Relaxed structures: Fm-3m Rh(111) on P63/mmc C(0001)

7 cells of Rh(111) on 9 of C(0001), with [3-1-2] along [11-20]; the film is strained by +3.8% and +3.8% in the plane and −1.9% along its normal. The learned potential PET-MAD placed the film on the substrate, for up to three pairs of terminations. DFT then relaxed up to 6 Å on each side of the interface, with the rest of the substrate held and the rest of the film rigid, and the same atoms of each slab alone.

The interface (C72Rh42), relaxed in r2SCAN+rVV10:
114
Lattice="7.368 0 0 -3.684 6.3809 0 0 0 38.4" pbc="T T F"
C -0.019 1.413 7.495
C 2.437 1.413 7.495
C 4.893 1.413 7.495
C 1.209 2.122 7.495
C 3.665 2.122 7.495
C 6.121 2.122 7.495
C -1.247 3.541 7.495
C 1.209 3.541 7.495
C 3.665 3.541 7.495
C -0.019 4.249 7.495
C 2.437 4.249 7.495
C 4.893 4.249 7.495
C -2.475 5.668 7.495
C -0.019 5.668 7.495
C 2.437 5.668 7.495
C -1.247 6.376 7.495
C 1.209 6.376 7.495
C 3.665 6.376 7.495
C 1.222 0.707 10.998
C 3.678 0.707 10.998
C 6.134 0.707 10.998
C 1.222 2.125 10.998
C 3.678 2.125 10.998
C 6.134 2.125 10.998
C -0.006 2.834 10.998
C 2.45 2.834 10.998
C 4.906 2.834 10.998
C -0.006 4.252 10.998
C 2.45 4.252 10.998
C 4.906 4.252 10.998
C -1.234 4.961 10.998
C 1.222 4.961 10.998
C 3.678 4.961 10.998
C -1.234 6.379 10.998
C 1.222 6.379 10.998
C 3.678 6.379 10.998
C 0.046 1.417 14.473
C 2.502 1.417 14.469
C 4.958 1.417 14.468
C -1.182 2.127 14.47
C 1.274 2.126 14.47
C 3.73 2.126 14.462
C -1.182 3.545 14.467
C 1.275 3.544 14.468
C 3.73 3.544 14.457
C -2.41 4.253 14.461
C 0.047 4.253 14.473
C 2.502 4.253 14.463
C -2.41 5.671 14.468
C 0.047 5.671 14.476
C 2.503 5.671 14.469
C -3.638 6.38 14.471
C -1.182 6.379 14.474
C 1.275 6.38 14.473
C 3.777 2.076 17.744
C 2.56 2.782 17.744
C 4.999 2.776 17.741
C -2.365 4.184 17.74
C 2.564 4.191 17.741
C 3.785 4.891 17.738
C 1.324 0.641 17.979
C 3.776 0.661 17.961
C 6.234 0.65 17.971
C -1.144 2.068 17.961
C 1.335 2.076 17.966
C 0.103 2.775 17.972
C 0.096 4.19 17.971
C -1.14 4.888 17.961
C 1.341 4.9 17.959
C -3.582 6.304 17.961
C -1.13 6.321 17.973
C 1.328 6.319 17.965
Rh 3.335 0.73 20.225
Rh 5.932 1.675 20.214
Rh 1.182 2.533 20.222
Rh -0.955 4.446 20.22
Rh 1.656 5.252 20.228
Rh -3.074 6.224 20.212
Rh 3.803 3.474 20.329
Rh 6.429 0.123 22.36
Rh 1.7 1.042 22.362
Rh 4.34 1.939 22.358
Rh -0.418 2.872 22.36
Rh 2.2 3.772 22.358
Rh -2.513 4.71 22.358
Rh 0.114 5.599 22.387
Rh 4.856 0.444 24.484
Rh 0.116 1.35 24.475
Rh 2.753 2.257 24.482
Rh 5.38 3.178 24.482
Rh 0.647 4.078 24.485
Rh 3.267 4.992 24.484
Rh -1.471 5.908 24.484
Rh 3.272 0.74 26.65
Rh 5.904 1.651 26.65
Rh 1.167 2.563 26.65
Rh 3.799 3.474 26.65
Rh -0.938 4.386 26.65
Rh 1.693 5.297 26.65
Rh -3.043 6.209 26.65
Rh 6.432 0.126 28.776
Rh 1.696 1.037 28.776
Rh 4.327 1.949 28.776
Rh -0.41 2.861 28.776
Rh 2.222 3.772 28.776
Rh -2.515 4.684 28.776
Rh 0.117 5.595 28.776
Rh 4.855 0.432 30.851
Rh 0.118 1.343 30.851
Rh 2.75 2.255 30.851
Rh 5.381 3.167 30.851
Rh 0.645 4.078 30.851
Rh 3.276 4.99 30.851
Rh -1.46 5.901 30.851

The strained slab of Fm-3m Rh(111) alone (Rh42), relaxed in r2SCAN+rVV10:
42
Lattice="7.368 0 0 -3.684 6.3809 0 0 0 24" pbc="T T F"
Rh 3.279 0.735 6.717
Rh 5.911 1.647 6.717
Rh 1.174 2.558 6.717
Rh 3.806 3.47 6.717
Rh -0.931 4.381 6.717
Rh 1.7 5.293 6.717
Rh -3.036 6.205 6.717
Rh 6.435 0.129 8.793
Rh 1.698 1.041 8.793
Rh 4.33 1.952 8.793
Rh -0.407 2.864 8.793
Rh 2.225 3.775 8.793
Rh -2.512 4.687 8.793
Rh 0.119 5.598 8.793
Rh 4.857 0.434 10.917
Rh 0.121 1.345 10.917
Rh 2.752 2.257 10.917
Rh 5.383 3.168 10.917
Rh 0.647 4.08 10.917
Rh 3.278 4.992 10.917
Rh -1.458 5.903 10.917
Rh 3.278 0.741 13.082
Rh 5.909 1.652 13.082
Rh 1.173 2.564 13.082
Rh 3.804 3.475 13.082
Rh -0.933 4.387 13.082
Rh 1.699 5.298 13.082
Rh -3.038 6.21 13.082
Rh 6.437 0.127 15.208
Rh 1.701 1.038 15.208
Rh 4.332 1.95 15.208
Rh -0.404 2.862 15.208
Rh 2.227 3.773 15.208
Rh -2.509 4.685 15.208
Rh 0.122 5.596 15.208
Rh 4.861 0.433 17.283
Rh 0.124 1.345 17.283
Rh 2.755 2.256 17.283
Rh 5.387 3.168 17.283
Rh 0.65 4.079 17.283
Rh 3.282 4.991 17.283
Rh -1.455 5.902 17.283
